Relaxed point defects in HfSn2Ba3O9 (P4/mmm)

Each is one defect in a periodic cell, named by the atoms that it adds and removes. Nearby atoms may have rearranged, and its site needn't be the most stable one. Unless it was free, the lattice is the bulk crystal's, which may come from another functional.

One O vacancy (Ba24Hf8O71Sn16, charge +2), loosely relaxed in r2SCAN:
119
Lattice="8.3076 8.3076 0 -8.3076 8.3076 0 0 0 12.4006" pbc="T T T"
O -2.074 4.156 0.013
O 2.073 4.157 0.013
O -6.235 8.304 0.014
O -2.079 8.3 0.001
Hf 0 8.306 0.002
O 2.079 8.299 0.001
O 6.234 8.305 0.014
O -4.163 10.384 0.022
O 4.162 10.384 0.023
O -2.079 12.468 0.001
Hf 0 12.463 0.002
O 2.079 12.469 0.001
O -0.001 6.216 0.084
O -0.001 14.552 0.084
Ba -2.11 6.264 2.05
Ba -6.171 10.385 2.022
Ba 6.171 10.385 2.021
O -0.001 0.162 2.143
O -0.001 3.991 2.143
O -4.144 4.17 2.079
O 4.144 4.17 2.079
Ba -6.198 6.198 2.051
Ba 6.196 6.197 2.05
Ba 2.11 6.262 2.05
O -4.164 8.29 2.079
O 0 8.338 2.075
O 4.163 8.291 2.079
Ba -2.077 10.385 2.075
Ba 2.075 10.385 2.074
O -0.001 12.432 2.076
O -2.027 4.042 4.134
O 2.027 4.042 4.133
Sn 0 4.338 4.138
O -4.154 6.231 4.132
O 4.153 6.231 4.132
O 0 6.304 4.132
Sn -4.15 8.316 4.134
O -2.076 8.304 4.132
O 2.076 8.306 4.133
Sn 4.149 8.315 4.134
O -6.281 8.418 4.133
Sn 0 8.353 4.136
O 6.28 8.418 4.132
O -4.138 10.385 4.137
O -0.001 10.384 4.138
O 4.139 10.385 4.137
Sn -0.001 12.416 4.137
Sn -4.15 12.454 4.134
O -2.077 12.464 4.134
O 2.075 12.463 4.132
Sn 4.149 12.454 4.134
O -0.001 14.465 4.136
Sn 0 16.43 4.138
O -0.002 0.192 6.128
O 0 3.965 6.13
O -4.148 4.177 6.195
O 4.146 4.177 6.195
Ba -2.111 6.268 6.228
Ba 2.11 6.267 6.226
O -4.161 8.283 6.194
O -0.001 8.332 6.2
O 4.162 8.283 6.194
Ba -6.171 10.385 6.249
Ba -2.071 10.384 6.207
Ba 2.07 10.384 6.206
O 0.001 12.434 6.201
Ba -2.111 14.501 6.227
Ba 2.11 14.503 6.226
Ba 6.169 10.385 6.251
O 0.001 6.207 8.174
O -4.161 10.384 8.24
O 4.161 10.384 8.24
O 0 14.562 8.172
Sn 0 0.011 8.255
O -0.001 2.076 8.332
Sn 0 4.142 8.257
Sn -4.153 4.155 8.268
O -2.069 4.156 8.252
O 2.069 4.155 8.253
Sn 4.153 4.155 8.268
O -4.155 6.23 8.275
O 4.153 6.23 8.275
O -6.238 8.306 8.251
Sn -4.155 8.306 8.268
O -2.079 8.298 8.262
Sn 0 8.303 8.26
O 2.079 8.298 8.261
Sn 4.155 8.306 8.268
O 6.239 8.305 8.252
O 0 10.384 8.31
O -2.079 12.471 8.262
Sn 0 12.465 8.26
O 2.079 12.47 8.262
Ba -2.072 2.076 10.316
Ba 2.072 2.076 10.317
O -0.001 4.199 10.335
Ba -6.235 6.236 10.312
Ba -2.072 6.226 10.311
Ba 2.072 6.226 10.312
Ba 6.234 6.235 10.313
O 0.001 8.241 10.321
O -4.161 8.323 10.322
O 4.161 8.323 10.322
Ba -2.07 10.384 10.312
Ba 2.069 10.385 10.314
O -4.162 12.445 10.323
O 4.162 12.445 10.323
O 0 12.529 10.321
O 0 16.569 10.333
Hf 0 0.008 12.392
O 0 2.077 12.357
Hf 0 4.146 12.393
Hf -4.155 4.155 12.388
Hf 4.153 4.155 12.388
O -4.154 6.23 12.393
O 4.154 6.23 12.393
Hf -4.155 8.306 12.387
Hf 4.154 8.306 12.387
O 0 10.384 12.36

One O vacancy (Ba24Hf8O71Sn16, charge +1, atomic moments summing to 0.7 μB), relaxed in r2SCAN:
119
Lattice="8.3076 8.3076 0 -8.3076 8.3076 0 0 0 12.4006" pbc="T T T"
O -2.077 4.155 0.001
O 2.076 4.156 0.001
O 0 6.223 0.048
O -6.231 8.305 0.001
O -2.077 8.304 0
Hf 0 8.304 0.001
O 2.076 8.303 0
O 6.231 8.306 0.001
O -4.155 10.384 0.014
O 4.154 10.384 0.015
O -2.077 12.465 0
Hf 0 12.465 0.001
O 2.076 12.465 0
O -0.001 14.545 0.048
Ba -6.174 10.384 2.03
Ba 6.173 10.384 2.031
O -0.001 0.094 2.09
O -0.001 4.059 2.09
O -4.156 4.165 2.076
O 4.155 4.165 2.075
Ba -6.219 6.221 2.07
Ba -2.089 6.24 2.071
Ba 2.089 6.24 2.07
Ba 6.219 6.221 2.071
O -4.152 8.296 2.076
O 0 8.316 2.076
O 4.151 8.296 2.076
Ba -2.071 10.384 2.081
Ba 2.071 10.384 2.081
O -0.001 12.453 2.076
O -2.069 4.072 4.132
O 2.068 4.072 4.133
Sn 0 4.217 4.136
O -4.154 6.231 4.13
O 0 6.236 4.139
O 4.153 6.231 4.13
Sn -4.141 8.311 4.135
O -2.071 8.294 4.132
Sn 0 8.319 4.135
O 2.07 8.294 4.133
Sn 4.141 8.311 4.135
O -6.24 8.389 4.133
O 6.239 8.389 4.132
O -4.125 10.384 4.138
O 0 10.384 4.131
O 4.124 10.384 4.138
Sn 0 12.45 4.136
Sn -4.142 12.458 4.135
O -2.071 12.475 4.133
O 2.07 12.475 4.132
Sn 4.141 12.458 4.135
O 0 14.533 4.14
Sn 0 16.552 4.136
O 0 0.128 6.183
O 0 4.026 6.183
O -4.157 4.175 6.199
O 4.156 4.175 6.199
Ba -6.216 6.22 6.211
Ba -2.093 6.242 6.211
Ba 2.092 6.242 6.211
Ba 6.215 6.219 6.211
O -4.151 8.286 6.198
O -0.001 8.323 6.196
O 4.151 8.286 6.199
Ba -6.176 10.384 6.247
Ba -2.069 10.385 6.202
Ba 2.069 10.385 6.202
Ba 6.175 10.384 6.247
O 0 12.445 6.196
O -0.001 6.219 8.205
O -4.154 10.384 8.245
O 4.152 10.384 8.245
O -0.001 14.55 8.204
Sn 0 0.005 8.266
O 0 2.077 8.328
Sn 0 4.148 8.266
O -2.078 4.155 8.262
O 2.077 4.156 8.262
O -4.154 6.231 8.278
O 4.154 6.231 8.278
O -6.231 8.305 8.262
Sn -4.151 8.307 8.266
O -2.076 8.301 8.263
Sn 0 8.304 8.259
O 2.076 8.3 8.262
Sn 4.151 8.307 8.265
O 6.23 8.306 8.262
O 0 10.384 8.293
Sn -4.151 12.462 8.266
O -2.076 12.468 8.262
Sn 0 12.465 8.259
O 2.076 12.469 8.263
Sn 4.151 12.462 8.266
O -0.001 4.196 10.326
Ba -2.075 6.229 10.312
Ba 2.074 6.229 10.312
Ba 6.233 6.232 10.312
O -4.153 8.323 10.323
O 0 8.265 10.322
O 4.152 8.323 10.323
Ba -6.227 10.384 10.313
Ba -2.069 10.384 10.311
Ba 2.068 10.384 10.311
Ba 6.226 10.384 10.313
O -4.153 12.446 10.323
O 4.152 12.446 10.323
O 0 12.503 10.322
Ba 2.074 14.539 10.312
O -0.001 16.572 10.326
Hf 0 0.004 12.388
O 0 2.077 12.353
Hf 0 4.15 12.388
O -4.154 6.23 12.393
O 4.154 6.23 12.393
Hf -4.151 8.307 12.393
Hf 4.151 8.307 12.393
O 0 10.384 12.379
Hf -4.151 12.461 12.393
Hf 4.151 12.462 12.393

One Ba vacancy (Ba23Hf8O72Sn16, charge -2), loosely relaxed in r2SCAN:
119
Lattice="8.3076 8.3076 0 -8.3076 8.3076 0 0 0 12.4006" pbc="T T T"
Hf 0.034 0.035 0.03
Hf 0.034 4.119 0.03
Hf 4.119 4.119 0.029
Hf -4.147 4.162 0.001
Hf -4.19 8.343 0.03
Hf -0.01 8.299 0.001
O 2.075 8.307 0.002
Hf 4.161 8.299 0.002
O 0.002 10.384 0.001
O 4.152 10.384 0
Hf -0.01 12.47 0.001
O 2.076 12.462 0.002
Ba -2.036 2.076 2.087
O -4.154 4.155 2.072
O -0.056 4.207 2.069
O 4.206 4.206 2.068
Ba -2.079 6.232 2.083
Ba 2.077 6.186 2.089
Ba 6.227 6.23 2.084
Ba -6.231 6.275 2.091
O -4.102 8.254 2.069
O 0 8.307 2.073
O 4.152 8.308 2.073
O 8.252 8.253 2.068
Ba -2.121 10.384 2.084
Ba 2.077 10.385 2.079
O -0.001 12.462 2.073
Sn 0.028 0.029 4.108
Sn 0.028 4.124 4.108
Sn 4.124 4.126 4.107
Sn -4.151 4.158 4.13
O -2.078 4.161 4.135
O -4.153 6.232 4.135
O -0.004 6.23 4.133
O 4.155 6.231 4.135
Sn -4.185 8.337 4.108
O -2.079 8.302 4.133
Sn -0.006 8.303 4.131
O 2.076 8.312 4.126
Sn 4.157 8.304 4.131
O 6.231 8.3 4.134
O -0.002 10.384 4.125
O 4.153 10.385 4.126
O -2.079 12.467 4.136
Sn -0.005 12.466 4.132
O 2.076 12.456 4.125
O -0.004 14.539 4.134
O -0.087 2.077 4.223
O 2.076 4.236 4.222
O -6.232 8.227 4.223
O -4.069 10.385 4.222
Ba -2.067 2.076 6.193
Ba 2.075 2.075 6.156
O -0.015 4.17 6.198
O 4.167 4.169 6.197
Ba -6.233 6.244 6.191
Ba -2.076 6.233 6.178
Ba 2.074 6.22 6.193
Ba 6.231 6.23 6.177
O -4.138 8.293 6.198
O 0.005 8.315 6.197
O 4.147 8.315 6.197
O 8.289 8.292 6.198
Ba -2.088 10.383 6.193
Ba 2.076 10.384 6.191
O 0.009 12.453 6.198
O 4.144 12.454 6.197
O 0.001 2.077 8.259
Sn -4.154 4.154 8.262
O -2.082 4.152 8.262
Sn -0.002 4.155 8.26
O 2.077 4.152 8.26
Sn 4.155 4.155 8.259
O -4.156 6.226 8.262
O 0 6.236 8.265
O 4.151 6.236 8.262
O -6.232 8.309 8.259
Sn -4.154 8.306 8.259
O -2.073 8.31 8.266
Sn -0.002 8.307 8.262
O 2.076 8.32 8.265
Sn 4.153 8.308 8.262
O 6.224 8.309 8.266
Sn 8.305 8.306 8.259
O -4.157 10.385 8.261
O 0.013 10.384 8.265
O 4.139 10.384 8.265
O 2.076 12.45 8.266
O -2.073 12.458 8.263
Sn -0.001 12.462 8.263
O 0 14.533 8.264
Ba -2.066 2.077 10.323
Ba 2.077 2.077 10.34
O -0.009 4.16 10.316
O 4.161 4.163 10.315
Ba -6.233 6.244 10.321
Ba -2.077 6.23 10.335
Ba 2.075 6.214 10.322
Ba 6.231 6.23 10.335
O -4.15 8.298 10.316
O 0.007 8.314 10.322
O 4.144 8.311 10.323
O 8.301 8.301 10.316
Ba -2.093 10.384 10.326
Ba 2.078 10.387 10.324
O 0.004 12.455 10.323
O 4.149 12.457 10.322
O -0.077 2.076 12.317
O 2.076 4.226 12.322
O -6.232 8.234 12.323
O -4.082 10.385 12.316
O -2.078 4.159 12.392
O -4.148 6.231 12.388
O -0.008 6.23 12.389
O 4.159 6.23 12.389
O -2.078 8.301 12.39
O 6.23 8.302 12.39
O -2.078 12.467 12.392
O -0.008 14.539 12.388

One Hf vacancy (Ba24Hf7O72Sn16, charge -4), loosely relaxed in r2SCAN:
119
Lattice="8.3076 8.3076 0 -8.3076 8.3076 0 0 0 12.4006" pbc="T T T"
Hf 4.155 4.154 -0.001
O 0.002 6.268 -0.001
O -6.07 8.309 -0.001
O 2.041 8.309 0
Ba -1.915 1.92 1.923
Ba 1.917 1.919 1.924
Ba -6.389 6.39 1.924
Ba -1.916 14.695 1.923
O -4.154 4.154 2.069
O 0.001 4.202 2.091
O 4.154 4.155 2.069
Ba -2.09 6.217 2.079
Ba 2.092 6.217 2.078
O -4.106 8.308 2.091
O 0 8.309 2.085
O 4.11 8.308 2.091
Ba -2.091 10.4 2.078
Ba 2.092 10.398 2.077
O 0.002 12.415 2.091
O -0.001 0 2.246
Sn -4.153 4.155 4.11
Sn 0.001 4.155 4.136
Sn 4.154 4.154 4.109
O -4.132 6.229 4.15
O 0.001 6.239 4.137
Sn -4.152 8.308 4.136
O -2.069 8.308 4.136
Sn 0 8.308 4.134
O 2.07 8.308 4.135
Sn 4.153 8.308 4.136
O -4.132 10.387 4.149
O 0.001 10.378 4.136
O 4.133 10.387 4.149
O -2.078 12.441 4.15
O 2.079 12.441 4.149
Sn 0 12.461 4.135
Sn 0.001 0.001 4.197
O 0 2.105 4.207
O -2.078 4.176 4.15
O 2.079 4.175 4.15
O 4.133 6.229 4.15
O -6.202 8.308 4.206
O 6.203 8.308 4.207
O 0.001 14.511 4.208
O 0.001 0.002 6.199
Ba -2.099 2.102 6.199
Ba 2.101 2.101 6.199
O -4.153 4.154 6.199
O 0.001 4.209 6.199
O 4.155 4.154 6.199
Ba -6.206 6.209 6.198
Ba -2.083 6.225 6.199
Ba 2.084 6.225 6.199
Ba 6.208 6.207 6.199
O -4.098 8.309 6.199
O 0.001 8.309 6.199
O 4.1 8.309 6.199
Ba -2.084 10.392 6.199
Ba 2.084 10.391 6.198
O 0.001 12.406 6.198
Sn 0.001 0.001 8.202
O 0 2.106 8.191
O -2.078 4.175 8.248
O 2.08 4.175 8.249
O -4.132 6.23 8.247
O 4.133 6.229 8.248
O -6.202 8.308 8.191
O 6.203 8.308 8.191
O -4.132 10.387 8.248
O 4.134 10.387 8.248
O -2.078 12.442 8.248
O 2.08 12.44 8.247
O 0.001 14.511 8.189
Sn -4.153 4.155 8.288
Sn 0.001 4.155 8.262
Sn 4.155 4.154 8.288
O 0.001 6.239 8.261
Sn -4.152 8.309 8.262
O -2.069 8.308 8.262
Sn 0 8.308 8.263
O 2.07 8.309 8.261
Sn 4.153 8.308 8.262
O 0.001 10.378 8.261
Sn 0.001 12.461 8.262
O 0 0 10.152
O -4.153 4.155 10.329
O 0.001 4.202 10.307
O 4.155 4.156 10.329
Ba -2.09 6.217 10.319
Ba 2.091 6.217 10.319
O -4.107 8.307 10.306
O 0.002 8.309 10.313
O 4.108 8.308 10.307
Ba -2.091 10.399 10.319
Ba 2.092 10.399 10.321
O 0.002 12.415 10.306
Ba -1.916 1.92 10.473
Ba 1.919 1.918 10.471
Ba -6.39 6.392 10.474
Ba -1.915 14.696 10.472
O 0.001 2.238 12.399
Hf -4.153 4.155 12.399
O -2.085 4.194 12.399
Hf 0.001 4.177 12.399
O 2.086 4.192 12.399
O -4.115 6.223 12.399
O 4.115 6.223 12.399
Hf -4.132 8.308 12.399
O -2.04 8.307 12.398
Hf 0 8.309 12.399
Hf 4.131 8.309 12.399
O 6.07 8.308 12.399
O -0.001 10.35 12.399
O -4.113 10.394 12.399
O 4.117 10.394 12.399
O -2.085 12.425 12.399
Hf 0.001 12.441 12.399
O 2.086 12.423 12.399
O 0.002 14.379 12.399

One Hf vacancy (Ba24Hf7O72Sn16, charge -3, atomic moments summing to 0.9 μB), relaxed in r2SCAN:
119
Lattice="8.3076 8.3076 0 -8.3076 8.3076 0 0 0 12.4006" pbc="T T T"
O -2.083 4.194 -0.001
O -6.086 8.312 -0.001
O 2.042 8.309 -0.001
Ba -6.371 6.377 1.949
Ba 6.373 6.378 1.948
Ba -6.368 10.24 1.953
Ba 6.37 10.239 1.952
O -4.153 4.155 2.067
O 0.001 4.194 2.085
O 4.154 4.155 2.067
Ba -2.092 6.217 2.091
Ba 2.094 6.217 2.09
O -4.11 8.309 2.09
O 0 8.307 2.081
O 4.112 8.308 2.09
Ba -2.092 10.4 2.09
Ba 2.094 10.399 2.09
O 0.001 12.42 2.086
O 0.001 0.003 2.232
Sn -4.153 4.154 4.111
O -2.078 4.171 4.145
Sn 0 4.155 4.134
O 2.079 4.171 4.145
Sn 4.155 4.155 4.111
O -4.136 6.229 4.145
O 0.001 6.237 4.135
O 4.137 6.229 4.145
Sn -4.151 8.308 4.137
O -2.069 8.308 4.136
Sn 0.001 8.308 4.135
O 2.07 8.308 4.135
Sn 4.153 8.308 4.137
O -4.136 10.387 4.145
O 0.001 10.379 4.135
O 4.138 10.387 4.144
O -2.078 12.446 4.145
O 2.079 12.446 4.146
Sn 0.001 12.462 4.134
Sn 0.001 0.001 4.193
O 0.001 2.101 4.193
O -6.204 8.309 4.2
O 6.205 8.308 4.2
O 0.001 14.515 4.192
O 0.001 0.001 6.2
O -4.153 4.155 6.199
O 0.001 4.198 6.199
O 4.154 4.155 6.199
Ba -6.205 6.209 6.199
Ba -2.08 6.228 6.199
Ba 2.081 6.228 6.199
Ba 6.206 6.208 6.199
O -4.102 8.308 6.199
O 0.001 8.308 6.199
O 4.103 8.308 6.198
Ba -6.204 10.408 6.199
Ba -2.08 10.389 6.199
Ba 2.082 10.389 6.199
Ba 6.205 10.408 6.199
O 0.001 12.418 6.198
Sn 0.001 0.001 8.206
O 0 2.101 8.205
O -6.204 8.309 8.198
O 6.205 8.308 8.198
O 0.001 14.515 8.206
Sn -4.154 4.154 8.286
O -2.078 4.171 8.252
Sn 0 4.155 8.264
O 2.079 4.171 8.252
Sn 4.155 4.155 8.286
O -4.136 6.229 8.252
O 0.001 6.237 8.263
O 4.137 6.229 8.252
Sn -4.151 8.308 8.26
O -2.069 8.308 8.262
Sn 0.001 8.308 8.262
O 2.07 8.308 8.261
Sn 4.152 8.308 8.26
O -4.136 10.387 8.253
O 0.001 10.379 8.262
O 4.138 10.387 8.253
O -2.077 12.446 8.252
O 2.079 12.446 8.252
Sn 0.001 12.462 8.263
O 0.001 0.003 10.167
O -4.153 4.155 10.33
O 0.001 4.194 10.312
O 4.154 4.155 10.33
Ba -2.093 6.217 10.307
Ba 2.095 6.218 10.307
O -4.11 8.308 10.308
O 0.001 8.307 10.316
O 4.111 8.308 10.308
Ba -2.093 10.4 10.307
Ba 2.094 10.399 10.307
O 0.001 12.421 10.311
Ba -6.372 6.378 10.449
Ba 6.372 6.378 10.448
Ba -6.368 10.239 10.445
Ba 6.368 10.239 10.445
O 0 2.224 12.399
Hf -4.153 4.154 12.399
Hf 0.001 4.18 12.399
O 2.084 4.194 12.399
Hf 4.155 4.154 12.399
O -4.133 6.228 12.399
O 4.133 6.228 12.399
O 0.002 6.256 12.399
Hf -4.128 8.309 12.399
O -2.041 8.307 12.398
Hf 0.001 8.308 12.399
Hf 4.128 8.309 12.399
O 6.087 8.311 12.399
O -4.128 10.39 12.399
O 0 10.357 12.399
O 4.131 10.39 12.399
O -2.083 12.422 12.399
Hf 0.001 12.438 12.399
O 2.085 12.42 12.398
O 0.001 14.39 12.399

One Sn vacancy (Ba24Hf8O72Sn15, charge -4), loosely relaxed in r2SCAN:
119
Lattice="8.3076 8.3076 0 -8.3076 8.3076 0 0 0 12.4006" pbc="T T T"
Hf 0 4.147 0.005
Hf -4.153 4.153 0.025
Hf -4.16 8.307 0.006
Hf 4.16 8.307 0.006
Hf -4.153 12.46 0.025
Hf 0 12.466 0.004
O 0 -0.001 1.895
O 0 4.228 2.05
O -4.078 8.307 2.05
O 0 12.385 2.049
O -4.154 4.152 2.066
O 4.154 4.153 2.066
Ba -2.095 6.212 2.07
Ba 2.095 6.211 2.07
O 0.001 8.307 2.075
O 4.077 8.307 2.051
Ba -2.095 10.401 2.069
Ba 2.095 10.402 2.069
Ba -1.927 1.926 2.253
Ba -6.379 6.38 2.254
Ba 6.381 6.381 2.254
Ba -6.379 10.233 2.255
O 0 2.253 4.14
Sn -4.153 4.153 4.136
O -2.094 4.199 4.131
Sn 0 4.214 4.142
O 2.095 4.201 4.131
Sn 4.154 4.152 4.136
O -4.106 6.212 4.131
O 4.107 6.212 4.131
O 0 6.254 4.13
O -6.053 8.306 4.143
Sn -4.092 8.307 4.142
O -2.053 8.307 4.131
Sn 0 8.306 4.135
O 2.053 8.306 4.132
Sn 4.093 8.307 4.143
O 6.053 8.307 4.141
O -4.106 10.401 4.131
O 0.001 10.359 4.13
O 4.106 10.401 4.131
O -2.094 12.413 4.131
Sn 0 12.399 4.142
O 2.095 12.413 4.13
O 0 14.36 4.14
Ba -1.929 1.929 6.051
Ba 1.929 1.929 6.05
Ba -6.378 6.376 6.051
Ba 6.379 6.378 6.05
O -4.154 4.154 6.205
O 0.001 4.24 6.231
O 4.155 4.154 6.205
Ba -2.099 6.205 6.215
Ba 2.1 6.205 6.215
O -4.065 8.306 6.232
O 0 8.307 6.196
O 4.067 8.307 6.232
Ba -2.1 10.407 6.215
Ba 2.101 10.408 6.215
O 0 12.373 6.231
O 0.001 -0.001 6.343
Sn -4.153 4.153 8.247
Sn 4.154 4.153 8.247
O 0 2.114 8.312
O -2.079 4.174 8.29
Sn 0.001 4.16 8.267
O 2.08 4.175 8.29
O -4.131 6.227 8.29
O 0 6.244 8.283
O 4.133 6.227 8.289
Sn -8.307 8.306 8.286
O -6.192 8.307 8.311
Sn -4.146 8.307 8.268
O -2.063 8.307 8.284
Sn 0 8.306 8.263
O 2.063 8.307 8.283
Sn 4.147 8.307 8.268
O 6.193 8.307 8.312
O -4.131 10.387 8.289
O 0.001 10.369 8.283
O 4.132 10.387 8.29
O -2.079 12.439 8.289
O 2.08 12.438 8.291
Sn 0 12.453 8.267
O 0 14.499 8.311
Ba -2.087 2.087 10.309
O -4.153 4.153 10.323
O 0.001 4.193 10.324
O 4.155 4.153 10.323
Ba -6.218 6.219 10.307
Ba -2.084 6.222 10.32
Ba 2.086 6.221 10.32
Ba 6.219 6.218 10.307
O -8.307 8.306 10.275
O -4.114 8.307 10.325
O 0.001 8.307 10.326
O 4.114 8.307 10.325
Ba -6.218 10.395 10.307
Ba -2.085 10.392 10.321
Ba 2.085 10.391 10.321
O 0 12.421 10.324
O 0.001 2.093 12.337
O -6.214 8.307 12.34
O 6.214 8.305 12.339
O 0.001 14.521 12.337
Hf 0 0 12.368
O -2.076 4.172 12.377
O 2.078 4.17 12.377
O -4.135 6.229 12.374
O 0.001 6.239 12.382
O 4.135 6.229 12.375
O -2.068 8.306 12.384
Hf 0 8.307 12.398
O 2.068 8.306 12.384
O -4.135 10.384 12.375
O 0 10.375 12.382
O 4.135 10.384 12.374
O -2.076 12.444 12.378
O 2.077 12.442 12.376

One Sn vacancy (Ba24Hf8O72Sn15, charge -3, atomic moments summing to 0.8 μB), loosely relaxed in r2SCAN:
119
Lattice="8.3076 8.3076 0 -8.3076 8.3076 0 0 0 12.4006" pbc="T T T"
Hf 0 4.15 0.002
Hf -4.153 4.153 0.023
Hf -4.156 8.306 0.002
Hf 4.156 8.307 0.003
Hf -4.153 12.46 0.023
Hf 0 12.463 0.001
O 8.306 8.306 1.901
O -4.154 4.152 2.071
O 0 4.219 2.055
O 4.153 4.153 2.072
Ba -2.091 6.214 2.056
Ba 2.092 6.213 2.059
O -4.09 8.308 2.056
O 0.001 8.307 2.076
O 4.089 8.307 2.056
Ba -2.09 10.399 2.054
Ba 2.091 10.4 2.058
O 0 12.396 2.054
Ba -1.93 1.936 2.217
Ba 1.927 1.937 2.219
Ba -1.932 14.678 2.215
Ba 1.931 14.675 2.214
O 0.004 2.25 4.143
Sn -4.153 4.153 4.136
O -2.093 4.19 4.13
Sn 0 4.222 4.143
O 2.093 4.192 4.131
Sn 4.154 4.154 4.136
O -4.12 6.216 4.129
O 4.121 6.217 4.13
O -0.001 6.254 4.129
O -6.054 8.308 4.145
Sn -4.077 8.306 4.143
O -2.05 8.307 4.128
Sn 0 8.307 4.137
O 2.05 8.306 4.13
Sn 4.077 8.308 4.143
O 6.053 8.303 4.143
O -4.121 10.397 4.13
O 0 10.359 4.128
O 4.122 10.397 4.131
O -2.092 12.423 4.13
Sn 0.002 12.391 4.143
O 2.094 12.423 4.13
O 0.001 14.366 4.142
Ba -1.944 1.95 6.083
Ba -6.354 6.358 6.093
Ba -6.36 10.253 6.087
Ba -1.947 14.663 6.085
O -4.153 4.153 6.2
O 0.001 4.229 6.227
O 4.154 4.153 6.199
Ba -2.095 6.213 6.227
Ba 2.094 6.211 6.226
O -4.076 8.308 6.226
O 0.001 8.307 6.197
O 4.079 8.307 6.226
Ba -2.093 10.4 6.227
Ba 2.094 10.403 6.226
O 0.001 12.384 6.227
O 8.307 8.306 6.336
Sn -4.153 4.154 8.248
Sn 4.154 4.153 8.248
O 0 2.108 8.296
O -2.079 4.171 8.283
Sn 0.001 4.16 8.268
O 2.08 4.172 8.283
O -4.133 6.227 8.285
O 0 6.241 8.281
O 4.135 6.227 8.282
Sn -8.307 8.306 8.293
O -6.195 8.307 8.303
Sn -4.146 8.307 8.267
O -2.064 8.307 8.281
Sn 0 8.306 8.266
O 2.065 8.307 8.28
Sn 4.147 8.306 8.268
O 6.197 8.307 8.303
O -4.134 10.387 8.283
O 0 10.372 8.281
O 4.135 10.386 8.282
O -2.079 12.441 8.283
O 2.08 12.44 8.285
Sn 0.001 12.453 8.268
O -0.001 14.504 8.297
O 0.001 -0.001 10.278
Ba -2.091 2.092 10.309
O -4.153 4.152 10.323
O 0.001 4.183 10.324
O 4.154 4.154 10.323
Ba -6.215 6.215 10.306
Ba -2.08 6.225 10.324
Ba 2.08 6.225 10.322
O -4.12 8.307 10.324
O 0.001 8.307 10.326
O 4.12 8.306 10.325
Ba -6.215 10.398 10.306
Ba -2.081 10.388 10.325
Ba 2.081 10.388 10.323
O 0 12.43 10.324
Ba -2.092 14.521 10.308
O 0 2.092 12.345
O -6.213 8.307 12.345
O 6.213 8.306 12.345
O -0.001 14.522 12.345
Hf 0.001 0 12.363
O -2.077 4.167 12.385
O 2.077 4.167 12.385
O -4.139 6.23 12.381
O 0.002 6.238 12.39
O 4.138 6.23 12.381
O -2.069 8.306 12.392
Hf -0.001 8.307 12.393
O 2.069 8.306 12.392
O -4.14 10.383 12.383
O 0.001 10.376 12.39
O 4.139 10.383 12.382
O -2.077 12.447 12.385
O 2.077 12.446 12.384

One interstitial O atom (Ba24Hf8O73Sn16, charge -2), loosely relaxed in r2SCAN:
121
Lattice="8.3076 8.3076 0 -8.3076 8.3076 0 0 0 12.4006" pbc="T T T"
O 0.091 2.078 0.017
O -2.077 4.153 0.015
Hf 0.009 4.155 0.013
O 2.076 4.231 0.017
Hf 4.143 4.154 0.014
O -4.245 6.227 0.016
O -0.01 6.229 0.015
O 4.163 6.229 0.015
Hf -7.998 8.307 0.017
Hf -4.461 8.307 0.017
O -2.092 8.306 0.017
Hf -0.064 8.307 0.014
O 2.077 8.306 0.016
Hf 4.217 8.307 0.013
O 6.246 8.306 0.017
O -4.246 10.386 0.016
O -0.01 10.384 0.014
O 4.162 10.384 0.014
O 2.076 12.383 0.016
O -2.077 12.461 0.015
Hf 0.009 12.458 0.014
Hf 4.143 12.459 0.015
O 0.09 14.535 0.018
O -6.231 8.305 1.141
O 0.021 4.162 2.093
O 4.132 4.163 2.093
Ba -2.112 6.272 2.066
Ba 2.076 6.26 2.085
Ba 6.263 6.271 2.066
O -3.882 8.306 2.135
O -0.026 8.307 2.097
O 4.18 8.307 2.096
O 8.036 8.306 2.135
Ba -2.113 10.341 2.064
Ba 6.265 10.343 2.064
Ba 2.076 10.353 2.083
O 0.021 12.451 2.093
O 4.132 12.45 2.094
Ba 2.078 2.21 2.209
Ba 2.079 14.402 2.21
O -2.078 4.154 4.116
O -0.006 6.238 4.144
O 4.16 6.238 4.144
Sn -4.151 8.307 4.143
O 2.077 8.308 4.083
Sn 8.305 8.307 4.143
O -0.007 10.375 4.144
O 4.161 10.375 4.143
O -2.077 12.46 4.116
O 0.005 2.097 4.179
Sn -0.015 4.175 4.159
O 2.076 4.209 4.226
Sn 4.167 4.175 4.159
O -4.161 6.209 4.18
O -6.231 8.307 4.194
Sn -0.001 8.306 4.158
Sn 4.154 8.306 4.158
O -4.16 10.404 4.179
Sn -0.015 12.438 4.159
O 2.076 12.403 4.226
Sn 4.167 12.439 4.159
O 0.006 14.516 4.178
O -2.059 8.306 4.28
O 6.212 8.306 4.28
Ba -2.059 2.069 6.219
O -4.097 4.122 6.218
O -0.059 4.182 6.217
Ba -6.23 6.246 6.217
Ba -2.095 6.237 6.218
Ba 2.077 6.237 6.217
O -8.277 8.306 6.217
O -4.185 8.306 6.218
O 0.111 8.307 6.217
O 4.041 8.307 6.216
Ba -6.23 10.368 6.218
Ba -2.095 10.375 6.218
Ba 2.077 10.375 6.218
O -0.058 12.431 6.217
O -4.096 12.491 6.218
Ba -2.059 14.544 6.219
O 2.076 4.21 8.207
O -6.231 8.307 8.242
O -2.058 8.306 8.155
O 6.211 8.306 8.154
O 2.076 12.403 8.209
O 0.005 2.096 8.253
O -2.077 4.153 8.318
Sn -0.014 4.174 8.274
Sn 4.166 4.174 8.275
O -4.161 6.209 8.253
O -0.007 6.238 8.289
O 4.16 6.238 8.29
Sn -4.15 8.307 8.291
Sn -0.001 8.307 8.274
O 2.076 8.307 8.348
Sn 4.153 8.307 8.273
Sn 8.304 8.307 8.291
O -4.159 10.404 8.252
O -0.007 10.376 8.29
O 4.161 10.376 8.291
Sn -0.015 12.44 8.274
Sn 4.167 12.439 8.275
O -2.078 12.461 8.317
O 0.007 14.517 8.253
Ba 2.078 2.209 10.219
Ba 2.078 14.408 10.222
O 0.023 4.162 10.337
O 4.131 4.162 10.338
Ba 2.076 6.261 10.347
O -3.884 8.306 10.297
O -0.028 8.307 10.333
O 4.182 8.307 10.332
O 8.036 8.306 10.297
Ba 2.076 10.349 10.348
O 0.023 12.453 10.337
O 4.13 12.452 10.338
Ba -2.113 6.273 10.368
Ba 6.266 6.271 10.368
Ba -2.115 10.34 10.369
Ba 6.267 10.343 10.369
O -6.23 8.306 11.294
